Relaxed structures: GaAs/GaP on GaAs0.8125P0.1875(001)

Each layer is strained to the substrate's lattice, and an alloy is one quasirandom cell.

Bulk GaP, strained in its (001) plane (GaP), relaxed in r2SCAN+rVV10:
{"group": "I-4m2", "cell": {"a": 3.968, "c": 5.275}, "sites": [["Ga", "2a", 0, 0, 0], ["P", "2d", 0, 0.5, 0.75]]}

A superlattice of the two layers (6 As, 12 Ga and 6 P atoms), relaxed in r2SCAN:
24
Lattice="3.9676 0 0 0 3.9676 0 0 0 32.8753" pbc="T T T"
Ga 0 0 0.691
As 1.984 0 2.111
Ga 1.984 1.984 3.53
As 0 1.984 4.951
Ga 0 0 6.371
As 1.984 0 7.792
Ga 1.984 1.984 9.212
As 0 1.984 10.632
Ga 0 0 12.053
As 1.984 0 13.473
Ga 1.984 1.984 14.893
As 0 1.984 16.31
Ga 0 0 17.73
P 1.984 0 19.05
Ga 1.984 1.984 20.371
P 0 1.984 21.69
Ga 0 0 23.009
P 1.984 0 24.328
Ga 1.984 1.984 25.647
P 0 1.984 26.966
Ga 0 0 28.286
P 1.984 0 29.605
Ga 1.984 1.984 30.924
P 0 1.984 32.246
